Relaxed structures from a DFT study of Be on Si's site in SiC (P63mc)

They can include metastable forms and reference structures, such as a clean host or a free molecule. Learned potentials proposed many of the starting structures, and made any amorphous part.

A periodic cell (BeC48Si47, charge +2), relaxed in HSE06:
96
Lattice="0 0 10.0772 9.2335 5.3309 0 0 10.6619 0" pbc="T T T"
Si 0.012 0.041 0.001
Si 1.556 2.684 0.005
Si 6.157 5.338 0.002
Si 1.548 8.013 0.002
Si 4.625 7.999 0.004
Si 6.169 10.674 0
Si 7.696 13.344 0.007
C 1.518 2.668 1.876
C 4.606 2.668 1.885
C -0.001 5.342 1.888
C 3.07 5.337 1.884
C 6.148 5.334 1.891
C 1.533 8.007 1.888
C 4.607 8.007 1.89
C 7.632 8.031 1.885
C 3.078 10.671 1.885
C 6.149 10.666 1.886
C 7.69 13.327 1.892
C 9.222 15.941 1.888
Be 0.117 1.843 2.521
Si 3.067 1.789 2.515
Si 1.539 4.442 2.514
Si 4.615 4.45 2.529
Si 7.687 4.463 2.543
Si 0 7.128 2.534
Si 3.082 7.115 2.538
Si 6.164 7.099 2.545
Si 1.557 9.805 2.545
Si 4.626 9.775 2.534
Si 7.724 9.787 2.544
Si 6.157 12.451 2.538
C 3.075 1.782 4.408
C 4.612 4.447 4.416
C 7.682 4.439 4.425
C 1.534 4.451 4.407
C 3.072 7.113 4.42
C 6.138 7.11 4.426
C 1.537 9.777 4.425
C 4.612 9.779 4.421
C 7.69 9.783 4.425
C 6.15 12.444 4.42
C 9.229 12.446 4.42
C 9.2 7.096 4.451
Si 1.54 2.675 4.994
Si 4.612 2.672 5.043
Si -0.001 5.339 5.044
Si 3.074 5.335 5.042
Si 9.22 5.327 5.027
Si 1.533 8.001 5.048
Si 7.675 8.001 5.024
Si 3.076 10.671 5.045
Si 6.148 10.668 5.048
Si 6.144 5.331 5.052
Si 4.605 8.003 5.05
Si 7.688 13.328 5.051
C 1.527 2.666 6.916
C 4.617 2.669 6.926
C 0.001 5.338 6.931
C 3.074 5.338 6.925
C 6.15 5.336 6.933
C 9.23 5.338 6.937
C 1.538 8.004 6.934
C 4.611 8.002 6.936
C 7.692 8.002 6.934
C 3.079 10.67 6.931
C 6.157 10.668 6.934
C 7.693 13.333 6.936
Si 1.542 0.895 7.547
Si 0.001 3.564 7.545
Si 3.086 3.564 7.546
Si 6.154 3.56 7.563
Si 1.54 6.229 7.559
Si 4.613 6.224 7.563
Si 7.687 6.224 7.553
Si 3.077 8.893 7.562
Si 6.151 8.892 7.555
Si 4.619 11.556 7.56
Si 7.696 11.559 7.56
Si 9.232 14.223 7.557
C 3.082 3.564 9.44
C 1.548 0.904 9.453
C 0.01 3.568 9.451
C 6.16 3.564 9.456
C 1.54 6.232 9.454
C 4.62 6.228 9.456
C 7.697 6.229 9.455
C 0.004 8.898 9.464
C 3.084 8.895 9.457
C 6.162 8.892 9.464
C 4.622 11.558 9.455
C 7.701 11.563 9.455
Si 4.623 2.675 10.074
Si 3.08 5.344 10.074
Si 0.006 5.351 10.076
Si 7.731 7.998 10.075
Si 3.09 10.669 10.073

A periodic cell (BeC48Si47, net moment 2 μB), relaxed in HSE06:
96
Lattice="0 0 10.0772 9.2335 5.3309 0 0 10.6619 0" pbc="T T T"
Si 1.547 2.669 0.013
Si 6.157 5.331 -0.001
Si 1.542 8 0.001
Si 4.62 7.996 0.003
Si 6.16 10.662 0.001
Si 7.694 13.33 0.003
C 1.538 2.666 1.871
C 0.003 5.334 1.887
C 3.073 5.331 1.886
C 6.15 5.328 1.89
C 1.536 8 1.889
C 4.614 7.997 1.891
C 7.633 8.024 1.873
C 3.082 10.663 1.888
C 6.156 10.659 1.889
C 4.613 13.323 1.886
C 7.692 13.324 1.892
C 9.226 15.92 1.871
Si 3.056 1.783 2.507
Be 0.112 1.851 2.547
Si 1.534 4.421 2.507
Si 4.609 4.439 2.517
Si 7.68 4.448 2.534
Si 3.078 7.104 2.524
Si 6.156 7.093 2.534
Si 1.555 9.786 2.536
Si 4.619 9.77 2.522
Si 7.714 9.779 2.535
Si 6.152 12.44 2.525
Si 9.231 12.442 2.522
C 3.075 1.775 4.405
C 1.537 4.441 4.405
C 4.613 4.441 4.412
C 3.073 7.107 4.416
C 6.144 7.104 4.419
C 9.208 7.092 4.421
C 1.537 9.772 4.42
C 4.612 9.773 4.416
C 7.693 9.772 4.419
C 6.152 12.434 4.416
C 9.23 12.436 4.416
C 7.685 15.096 4.419
Si 1.529 2.659 5.001
Si 4.612 2.664 5.033
Si 0.003 5.326 5.038
Si 3.074 5.328 5.033
Si 6.15 5.328 5.042
Si 9.224 5.335 5.023
Si 1.535 7.995 5.039
Si 4.612 7.996 5.04
Si 7.694 7.986 5.023
Si 3.075 10.666 5.038
Si 6.154 10.658 5.04
Si 7.691 13.322 5.041
C 1.536 2.663 6.911
C 0.002 5.329 6.926
C 3.078 5.333 6.922
C 6.153 5.328 6.928
C 1.537 7.996 6.929
C 4.612 7.998 6.929
C 7.693 7.996 6.924
C 3.077 10.664 6.927
C 6.155 10.66 6.929
C 4.618 13.325 6.922
C 7.692 13.321 6.93
C 9.232 15.989 6.925
Si 1.537 0.891 7.55
Si 0.003 3.55 7.55
Si 3.08 3.556 7.548
Si 7.694 6.219 7.549
Si 1.54 6.219 7.558
Si 4.617 6.22 7.558
Si 3.076 8.888 7.559
Si 6.158 8.881 7.554
Si 7.697 11.546 7.559
Si 4.617 11.55 7.558
Si 6.156 14.214 7.558
Si 9.231 14.216 7.554
C 1.544 0.894 9.447
C 0.009 3.554 9.447
C 3.083 3.557 9.44
C 7.698 6.221 9.447
C 6.159 3.555 9.453
C 1.541 6.223 9.454
C 4.621 6.222 9.453
C 0.002 8.887 9.457
C 3.082 8.887 9.454
C 6.16 8.885 9.456
C 4.62 11.55 9.454
C 7.698 11.552 9.454
Si 0.005 0.022 10.067
Si 4.616 2.667 10.075
Si 0.002 5.33 10.075
Si 3.08 5.33 10.074
Si 7.717 7.989 10.068
Si 3.078 10.664 10.076

A periodic cell (BeC48Si47, charge +1, net moment 3 μB), relaxed in DD-RSH-CAM:
96
Lattice="0 0 10.0772 9.2335 5.3309 0 0 10.6619 0" pbc="T T T"
C 1.589 2.694 1.855
C 4.609 2.661 1.878
C 3.071 5.326 1.877
C 6.151 5.328 1.879
C 1.536 7.998 1.88
C 4.614 7.995 1.88
C 7.677 8.015 1.874
C 0.008 10.636 1.872
C 3.082 10.656 1.88
C 6.154 10.66 1.88
C 9.23 10.669 1.88
C 7.693 13.326 1.878
Be 9.179 7.087 2.444
Si 4.615 4.441 2.517
Si 1.52 4.457 2.529
Si 7.695 4.458 2.519
Si 3.08 7.112 2.522
Si 6.171 7.1 2.519
Si 1.547 9.787 2.521
Si 4.625 9.766 2.518
Si 7.71 9.772 2.519
Si 3.082 12.415 2.529
Si 6.162 12.439 2.521
Si 9.232 12.449 2.517
C 4.617 4.442 4.406
C 1.538 4.451 4.41
C 3.076 7.109 4.409
C 6.149 7.106 4.405
C 1.544 9.769 4.407
C 4.615 9.772 4.409
C 7.692 9.779 4.406
C 3.084 12.435 4.41
C 6.154 12.437 4.408
C 9.232 12.439 4.408
C 7.691 15.099 4.405
C 0 1.777 4.476
Si 1.556 2.676 5.015
Si 4.621 2.667 5.034
Si 3.082 5.333 5.033
Si 6.155 5.33 5.035
Si 1.536 7.993 5.035
Si 4.613 7.995 5.034
Si 7.675 8.006 5.014
Si -0.001 10.641 5.014
Si 3.079 10.658 5.039
Si 6.151 10.661 5.035
Si 9.229 10.665 5.038
Si 7.691 13.324 5.033
C 0.002 0.002 6.915
C 1.539 2.665 6.916
C 3.075 5.334 6.919
C 6.155 5.33 6.919
C 1.538 7.996 6.921
C 4.614 7.994 6.921
C 7.698 7.995 6.915
C 3.08 10.659 6.922
C 6.155 10.66 6.921
C 9.232 10.665 6.921
C 4.617 13.324 6.919
C 7.691 13.326 6.919
Si 0 3.557 7.54
Si 3.083 3.558 7.543
Si 7.694 6.218 7.543
Si 6.153 8.882 7.545
Si 1.542 11.548 7.54
Si 9.23 14.213 7.545
Si 6.154 3.554 7.551
Si 1.537 6.221 7.553
Si 4.617 6.217 7.551
Si 3.077 8.882 7.553
Si 4.618 11.549 7.553
Si 7.692 11.551 7.552
C -0.001 3.556 9.438
C 3.079 3.555 9.446
C 6.154 3.553 9.446
C 1.537 6.224 9.447
C 4.616 6.218 9.446
C 7.697 6.22 9.442
C 0 8.886 9.444
C 3.08 8.886 9.447
C 6.157 8.882 9.444
C 1.542 11.548 9.437
C 4.619 11.546 9.447
C 7.696 11.551 9.446
Si 1.524 2.656 10.047
Si 0.005 0.013 10.068
Si 0.001 5.334 10.067
Si 3.073 5.333 10.067
Si 6.156 5.33 10.067
Si 1.541 8.003 10.069
Si 4.619 7.994 10.07
Si 7.707 7.993 10.07
Si 3.082 10.661 10.068
Si 6.162 10.66 10.069
Si 4.615 13.322 10.068
Si 7.694 13.33 10.068

A periodic cell (BeC48Si47), relaxed in DD-RSH-CAM:
96
Lattice="0 0 10.0772 9.2335 5.3309 0 0 10.6619 0" pbc="T T T"
Si 0.006 0.009 0.021
Si 1.535 2.654 0.026
C 7.496 8.102 1.797
C 1.516 2.665 1.886
C 0.007 5.336 1.88
C 3.071 5.331 1.883
C 6.148 5.322 1.879
C 9.213 5.341 1.875
C 1.535 8.006 1.878
C 4.6 8.005 1.874
C 3.072 10.666 1.878
C 6.146 10.658 1.874
C 4.611 13.319 1.877
C 7.692 13.329 1.883
Si 3.056 1.786 2.51
Si 1.538 4.408 2.515
Si 4.61 4.437 2.514
Si 7.715 4.461 2.513
Si -0.001 7.114 2.514
Si 3.069 7.099 2.518
Si 6.134 7.072 2.534
Si 1.526 9.79 2.511
Si 4.611 9.774 2.517
Si 7.725 9.8 2.538
Si 6.161 12.45 2.519
Be 0.28 1.641 2.638
C 0.006 1.778 4.397
C 3.076 1.778 4.405
C 1.539 4.444 4.41
C 4.614 4.441 4.407
C 7.692 4.442 4.408
C -0.001 7.11 4.407
C 3.076 7.108 4.408
C 6.154 7.104 4.409
C 1.537 9.775 4.404
C 4.617 9.773 4.408
C 7.698 9.774 4.411
C 6.155 12.439 4.408
Si 1.517 2.659 5.021
Si 4.61 2.663 5.031
Si 0.008 5.333 5.033
Si 3.073 5.328 5.032
Si 6.156 5.323 5.032
Si 9.228 5.354 5.016
Si 1.537 8.002 5.031
Si 4.616 7.995 5.03
Si 7.726 7.977 5.008
Si 3.073 10.666 5.029
Si 6.156 10.661 5.031
Si 7.696 13.332 5.031
C 1.543 2.666 6.919
C 4.616 2.665 6.919
C 0.001 5.333 6.919
C 3.077 5.33 6.92
C 6.154 5.329 6.918
C 1.539 7.997 6.919
C 4.616 7.994 6.918
C 7.696 7.995 6.91
C 0.002 10.66 6.916
C 3.078 10.662 6.918
C 6.157 10.662 6.918
C 7.695 13.328 6.919
Si 0.007 3.552 7.543
Si 4.615 6.215 7.548
Si 7.699 6.214 7.541
Si 3.078 8.886 7.547
Si 6.161 8.881 7.531
Si 4.617 11.55 7.548
Si 7.698 11.553 7.549
Si 6.155 14.214 7.55
Si 1.538 0.891 7.551
Si 3.075 3.552 7.554
Si 1.54 6.221 7.551
Si 0 8.888 7.551
C 0.006 3.555 9.44
C 3.074 3.552 9.446
C 6.156 3.555 9.446
C 1.539 6.221 9.447
C 4.616 6.219 9.444
C 7.696 6.214 9.437
C 0 8.89 9.443
C 3.079 8.886 9.443
C 6.148 8.889 9.435
C 4.619 11.55 9.444
C 1.541 11.55 9.444
C 7.697 11.552 9.445
Si 7.712 7.986 10.022
Si 4.612 2.667 10.067
Si 0.001 5.33 10.069
Si 3.075 5.326 10.072
Si 6.155 5.332 10.067
Si 1.536 8.001 10.067
Si 4.614 7.993 10.063
Si 3.075 10.664 10.068
Si 6.16 10.664 10.062
Si 7.697 13.333 10.071

A periodic cell (BeC48Si47, charge -1, net moment 1 μB), relaxed in DD-RSH-CAM:
96
Lattice="0 0 10.0772 9.2335 5.3309 0 0 10.6619 0" pbc="T T T"
Si 0.007 0.004 0.04
Si 1.538 2.656 0.034
Si 4.615 2.669 0
Si 3.077 5.326 0.003
Si 6.159 5.337 0.001
Si 1.537 7.994 0.002
Si 3.077 10.664 0.002
Si 9.231 10.653 0
Si 7.697 13.329 0.006
C 7.553 8.081 1.83
C -0.001 0.001 1.892
C 1.53 2.664 1.887
C 4.614 2.666 1.887
C 0.003 5.331 1.887
C 3.072 5.331 1.891
C 6.155 5.328 1.888
C 1.536 7.994 1.89
C 4.603 7.998 1.887
C 3.076 10.662 1.887
C 6.149 10.672 1.887
C 7.692 13.331 1.893
Si 3.049 1.787 2.509
Si 1.531 4.404 2.514
Si 4.612 4.443 2.516
Si 7.722 4.466 2.515
Si 3.067 7.103 2.518
Si 6.144 7.093 2.529
Si 1.515 9.787 2.509
Si 4.611 9.775 2.515
Si 7.703 9.789 2.529
Si 6.153 12.449 2.518
Si 9.229 12.437 2.518
Be 0.207 1.65 2.605
C -0.001 1.775 4.411
C 3.076 1.778 4.411
C 1.535 4.44 4.413
C 4.614 4.445 4.414
C 7.695 4.445 4.415
C 3.072 7.107 4.414
C 6.152 7.106 4.416
C 1.537 9.773 4.411
C 4.616 9.774 4.412
C 7.694 9.775 4.416
C 6.155 12.444 4.414
C 9.231 12.439 4.415
Si -0.001 0.027 5.024
Si 1.513 2.652 5.021
Si 4.61 2.666 5.033
Si 0.004 5.329 5.035
Si 3.07 5.327 5.034
Si 6.159 5.329 5.035
Si 1.535 8.003 5.036
Si 4.615 7.996 5.031
Si 7.724 7.979 5.013
Si 3.071 10.665 5.03
Si 6.157 10.664 5.032
Si 7.696 13.336 5.037
C 1.544 2.666 6.925
C 4.618 2.665 6.924
C 0.001 5.33 6.926
C 3.078 5.33 6.925
C 6.156 5.33 6.926
C 1.538 7.995 6.926
C 4.614 7.995 6.921
C 7.693 7.997 6.919
C 0.002 10.657 6.928
C 3.077 10.662 6.924
C 6.155 10.662 6.922
C 7.695 13.326 6.928
Si 6.158 8.882 7.545
Si 1.536 0.891 7.562
Si 0.005 3.548 7.553
Si 3.077 3.551 7.559
Si 6.157 3.554 7.558
Si 1.54 6.219 7.558
Si 4.617 6.218 7.556
Si 7.702 6.218 7.555
Si 0.002 8.888 7.563
Si 3.077 8.887 7.556
Si 7.696 11.55 7.556
Si 4.616 11.551 7.555
C 0.007 3.55 9.447
C 3.079 3.554 9.45
C 6.151 8.887 9.44
C 6.16 3.558 9.454
C 1.538 6.215 9.454
C 4.617 6.221 9.451
C 7.702 6.214 9.45
C 0.002 8.883 9.454
C 3.078 8.884 9.451
C 1.542 11.548 9.455
C 4.621 11.553 9.45
C 7.696 11.55 9.452
Si 4.616 7.997 10.076
Si 7.704 7.99 10.055
Si 6.156 10.661 10.075

A periodic cell (BeC48Si47, charge -2), relaxed in DD-RSH-CAM:
96
Lattice="0 0 10.0772 9.2335 5.3309 0 0 10.6619 0" pbc="T T T"
Si 0 0.007 0.048
Si 1.532 2.661 0.047
Si 4.614 2.668 0.006
Si 0 5.322 0.006
Si 3.079 5.326 0.006
Si 6.164 5.336 0.006
Si 1.534 7.997 0.006
Si 4.621 7.999 0.006
Si 7.702 7.992 0.048
Si 3.07 10.666 0.006
Si 6.154 10.657 0.007
Si 7.699 13.329 0.006
C 1.542 2.667 1.89
C 3.077 5.334 1.892
C 6.157 5.332 1.889
C 1.541 7.992 1.892
C 4.612 7.995 1.892
C 7.691 7.998 1.89
C -0.001 10.655 1.889
C 3.074 10.662 1.889
C 6.153 10.665 1.893
C 9.232 10.659 1.889
C 4.619 13.324 1.892
C 7.69 13.324 1.892
Si 3.036 1.792 2.506
Si 1.531 4.399 2.506
Si 4.618 4.443 2.512
Si 7.726 4.467 2.506
Si 3.076 7.107 2.514
Si 6.193 7.123 2.506
Be 9.226 7.107 2.522
Si 7.698 9.731 2.506
Si 1.503 9.797 2.506
Si 4.61 9.775 2.512
Si 6.153 12.437 2.514
Si 9.231 12.433 2.512
C 3.075 1.777 4.411
C 1.539 4.44 4.41
C 4.616 4.442 4.412
C 7.695 4.443 4.41
C -0.001 7.107 4.412
C 3.078 7.108 4.413
C 6.157 7.109 4.41
C 9.232 7.107 4.419
C 1.536 9.773 4.41
C 4.616 9.774 4.413
C 7.694 9.771 4.41
C 6.155 12.439 4.413
Si 0 0.04 5.013
Si 1.504 2.645 5.014
Si 4.61 2.662 5.03
Si 0.001 5.323 5.028
Si 3.072 5.327 5.03
Si 6.162 5.335 5.027
Si 1.538 8.003 5.03
Si 4.624 7.994 5.03
Si 7.729 7.977 5.014
Si 3.071 10.665 5.028
Si 6.162 10.658 5.03
Si 7.696 13.335 5.03
C 1.544 2.668 6.924
C 4.617 2.666 6.923
C 0 5.328 6.923
C 3.079 5.331 6.923
C 6.158 5.332 6.923
C 1.538 7.994 6.923
C 4.616 7.997 6.923
C 7.69 7.999 6.924
C 0 10.655 6.924
C 3.075 10.662 6.923
C 6.154 10.662 6.923
C 7.694 13.326 6.923
Si 1.532 0.893 7.563
Si 0.001 3.545 7.563
Si 3.074 3.552 7.561
Si 6.157 3.556 7.556
Si 1.539 6.217 7.557
Si 4.62 6.22 7.557
Si 7.703 6.224 7.563
Si 0.001 8.889 7.56
Si 3.077 8.886 7.557
Si 6.161 8.882 7.56
Si 7.696 11.549 7.557
Si 4.615 11.551 7.556
C 3.08 3.554 9.448
C 0.001 8.884 9.448
C 6.157 8.886 9.448
C 1.538 0.89 9.454
C 0.001 3.552 9.454
C 6.158 3.555 9.451
C 1.541 6.218 9.452
C 4.619 6.221 9.452
C 7.699 6.221 9.454
C 3.078 8.884 9.452
C 7.694 11.55 9.451
C 4.617 11.552 9.451

A periodic cell (BeC48Si47, charge -1, net moment 1 μB), relaxed in DD-RSH-CAM:
96
Lattice="0 0 10.0772 9.2335 5.3309 0 0 10.6619 0" pbc="T T T"
Si 1.533 2.668 0.036
Si 4.612 2.668 0.003
Si 0.001 5.324 0.001
Si 3.077 5.327 0.001
Si 4.621 7.999 0.001
Si 7.701 7.998 0.03
Si 3.077 10.666 0
Si 6.157 10.657 -0.001
C 9.229 15.862 1.842
C 1.545 2.658 1.886
C 3.071 5.334 1.888
C 6.147 5.333 1.886
C 1.535 7.995 1.887
C 4.611 7.995 1.889
C 7.684 7.984 1.88
C 3.085 10.666 1.887
C 6.159 10.662 1.887
C 9.232 10.656 1.886
C 4.621 13.325 1.89
C 7.694 13.319 1.886
Si 3.05 1.793 2.514
Si 1.532 4.407 2.51
Si 4.61 4.441 2.517
Si 7.674 4.448 2.53
Si 3.08 7.107 2.52
Si 6.18 7.12 2.512
Si 7.699 9.737 2.509
Si 1.557 9.788 2.534
Si 4.62 9.772 2.516
Si 6.151 12.436 2.519
Si 9.231 12.431 2.519
Be 0.007 1.952 2.588
C 0.001 1.772 4.419
C 3.078 1.776 4.414
C 1.537 4.437 4.411
C 4.612 4.441 4.414
C 7.691 4.442 4.418
C 3.075 7.107 4.414
C 6.153 7.106 4.412
C 1.54 9.775 4.42
C 4.617 9.772 4.413
C 7.695 9.767 4.409
C 6.155 12.436 4.414
C 9.232 12.437 4.415
Si 1.515 2.647 5.022
Si 4.612 2.662 5.034
Si -0.001 5.322 5.031
Si 3.07 5.326 5.033
Si 6.153 5.334 5.033
Si 9.232 5.362 5.022
Si 1.537 7.998 5.036
Si 4.62 7.994 5.033
Si 7.717 7.976 5.018
Si 3.08 10.666 5.035
Si 6.162 10.656 5.032
Si 7.694 13.328 5.036
C 1.542 2.667 6.926
C 4.617 2.665 6.925
C 0 5.329 6.924
C 3.076 5.33 6.924
C 6.154 5.331 6.924
C 1.539 7.997 6.926
C 4.616 7.996 6.923
C 7.691 7.997 6.923
C 0 10.659 6.926
C 3.079 10.663 6.926
C 6.157 10.661 6.923
C 7.695 13.327 6.926
Si 1.538 0.893 7.557
Si 0 3.548 7.56
Si 3.075 3.552 7.559
Si 6.155 3.555 7.556
Si 1.538 6.218 7.556
Si 4.616 6.219 7.555
Si 7.696 6.224 7.555
Si 0.001 8.89 7.553
Si 3.081 8.886 7.556
Si 6.16 8.883 7.557
Si 7.697 11.549 7.555
Si 4.62 11.55 7.556
C 3.079 3.555 9.449
C 7.691 6.224 9.449
C 6.157 8.885 9.446
C 1.545 0.894 9.451
C 0.002 3.554 9.452
C 6.157 3.554 9.451
C 1.54 6.222 9.452
C 4.616 6.221 9.451
C 0.002 8.883 9.45
C 3.08 8.887 9.451
C 4.62 11.553 9.451
C 7.697 11.55 9.451
Si 0 0.019 10.061
Si 6.157 5.333 10.076
Si 1.541 7.999 10.076
Si 7.694 13.327 10.075

A periodic cell (BeC48Si47, charge +2), relaxed in DD-RSH-CAM:
96
Lattice="0 0 10.0772 9.2335 5.3309 0 0 10.6619 0" pbc="T T T"
Si 1.555 2.684 0.004
Si 6.156 5.338 0.001
Si 1.547 8.013 0.001
Si 4.624 7.998 0.004
Si 6.169 10.674 -0.001
Si 7.696 13.344 0.006
C 1.517 2.668 1.877
C 4.606 2.668 1.885
C -0.001 5.342 1.888
C 3.07 5.337 1.884
C 6.147 5.334 1.891
C 1.532 8.007 1.887
C 4.605 8.007 1.89
C 7.625 8.032 1.882
C 3.078 10.672 1.885
C 6.147 10.665 1.885
C 7.689 13.325 1.892
C 9.219 15.936 1.886
Be 0.121 1.845 2.52
Si 3.069 1.789 2.515
Si 1.54 4.444 2.514
Si 4.615 4.45 2.53
Si 7.684 4.462 2.544
Si -0.001 7.128 2.533
Si 3.082 7.115 2.539
Si 6.162 7.098 2.545
Si 1.558 9.806 2.545
Si 4.626 9.774 2.534
Si 7.725 9.788 2.545
Si 6.157 12.45 2.538
C 3.076 1.783 4.409
C 4.612 4.447 4.417
C 7.682 4.438 4.426
C 1.535 4.452 4.408
C 3.072 7.113 4.42
C 6.138 7.109 4.427
C 1.538 9.778 4.425
C 4.613 9.778 4.421
C 7.69 9.784 4.426
C 6.151 12.444 4.42
C 9.23 12.446 4.42
C 9.201 7.097 4.457
Si 1.543 2.678 4.994
Si 4.614 2.672 5.044
Si 0 5.34 5.044
Si 3.076 5.336 5.042
Si 9.221 5.325 5.027
Si 1.533 8.001 5.047
Si 4.605 8.002 5.05
Si 7.674 8.002 5.023
Si 3.076 10.671 5.044
Si 6.148 10.668 5.047
Si 6.144 5.331 5.052
Si 7.689 13.328 5.05
C 1.527 2.666 6.918
C 4.618 2.67 6.927
C 0.002 5.339 6.931
C 3.075 5.338 6.925
C 6.15 5.336 6.934
C 9.231 5.339 6.938
C 1.538 8.004 6.934
C 4.611 8.002 6.936
C 7.692 8.002 6.934
C 3.079 10.67 6.931
C 6.157 10.668 6.934
C 7.693 13.333 6.935
Si 1.543 0.895 7.547
Si 0.001 3.564 7.544
Si 3.088 3.564 7.547
Si 6.155 3.56 7.564
Si 1.541 6.229 7.559
Si 4.613 6.225 7.564
Si 7.687 6.224 7.552
Si -0.001 8.892 7.556
Si 3.077 8.893 7.561
Si 6.15 8.892 7.554
Si 4.619 11.556 7.56
Si 7.696 11.559 7.559
C 3.082 3.564 9.442
C 1.548 0.905 9.454
C 0.01 3.568 9.452
C 6.16 3.563 9.457
C 1.54 6.232 9.454
C 4.62 6.228 9.457
C 7.697 6.228 9.454
C 0.003 8.896 9.464
C 3.084 8.895 9.456
C 6.16 8.893 9.463
C 4.622 11.558 9.456
C 7.701 11.562 9.454
Si 0.012 0.041 10.075
Si 4.623 2.675 10.074
Si 3.08 5.344 10.074
Si 0.005 5.351 10.076
Si 7.731 7.997 10.071
Si 3.09 10.669 10.073

A periodic cell (BeC48Si47, net moment 2 μB), relaxed in DD-RSH-CAM:
96
Lattice="0 0 10.0772 9.2335 5.3309 0 0 10.6619 0" pbc="T T T"
Si 1.548 2.669 0.013
Si 6.157 5.331 -0.001
Si 1.541 8 0.001
Si 4.62 7.996 0.003
Si 6.16 10.662 0.001
Si 7.694 13.329 0.004
C 1.538 2.666 1.871
C 0.003 5.335 1.887
C 3.073 5.331 1.886
C 6.15 5.328 1.89
C 1.536 7.999 1.889
C 4.613 7.996 1.891
C 7.631 8.025 1.872
C 3.082 10.662 1.888
C 6.155 10.659 1.889
C 4.613 13.323 1.886
C 7.692 13.324 1.892
C 9.226 15.918 1.871
Si 3.057 1.783 2.506
Be 0.114 1.852 2.546
Si 1.534 4.421 2.506
Si 4.609 4.439 2.517
Si 7.68 4.447 2.534
Si 3.078 7.103 2.524
Si 6.155 7.093 2.534
Si 1.555 9.785 2.536
Si 4.619 9.769 2.522
Si 7.714 9.78 2.535
Si 6.151 12.44 2.524
Si 9.231 12.442 2.522
C 3.076 1.775 4.405
C 1.537 4.441 4.405
C 4.614 4.441 4.413
C 3.073 7.108 4.416
C 6.144 7.104 4.419
C 9.208 7.093 4.423
C 1.537 9.772 4.42
C 4.612 9.772 4.416
C 7.693 9.773 4.419
C 6.152 12.434 4.416
C 9.23 12.436 4.416
C 7.685 15.095 4.42
Si 1.531 2.66 5.001
Si 4.612 2.664 5.034
Si 0.003 5.326 5.038
Si 3.074 5.328 5.034
Si 6.151 5.328 5.042
Si 9.224 5.334 5.023
Si 1.535 7.995 5.039
Si 4.612 7.996 5.04
Si 7.693 7.986 5.023
Si 3.075 10.666 5.038
Si 6.154 10.658 5.039
Si 7.691 13.322 5.041
C 1.536 2.663 6.911
C 0.002 5.329 6.926
C 3.078 5.333 6.922
C 6.153 5.329 6.928
C 1.537 7.996 6.929
C 4.612 7.998 6.929
C 7.692 7.996 6.924
C 3.077 10.664 6.926
C 6.155 10.66 6.929
C 4.618 13.325 6.922
C 7.692 13.321 6.93
C 9.232 15.988 6.925
Si 1.537 0.892 7.549
Si 0.004 3.55 7.55
Si 3.081 3.556 7.548
Si 7.695 6.219 7.548
Si 1.54 6.219 7.558
Si 4.618 6.221 7.558
Si 3.076 8.888 7.559
Si 6.157 8.882 7.554
Si 7.697 11.545 7.559
Si 4.617 11.55 7.558
Si 6.156 14.214 7.558
Si 9.231 14.216 7.554
C 1.544 0.894 9.447
C 0.009 3.554 9.447
C 3.083 3.557 9.44
C 7.698 6.221 9.446
C 6.16 3.555 9.454
C 1.541 6.222 9.454
C 4.621 6.222 9.453
C 0.002 8.886 9.457
C 3.082 8.887 9.454
C 6.16 8.885 9.456
C 4.62 11.55 9.454
C 7.698 11.552 9.454
Si 0.005 0.021 10.066
Si 4.616 2.667 10.075
Si 0.002 5.33 10.075
Si 3.08 5.33 10.074
Si 7.717 7.989 10.067
Si 3.078 10.663 10.076
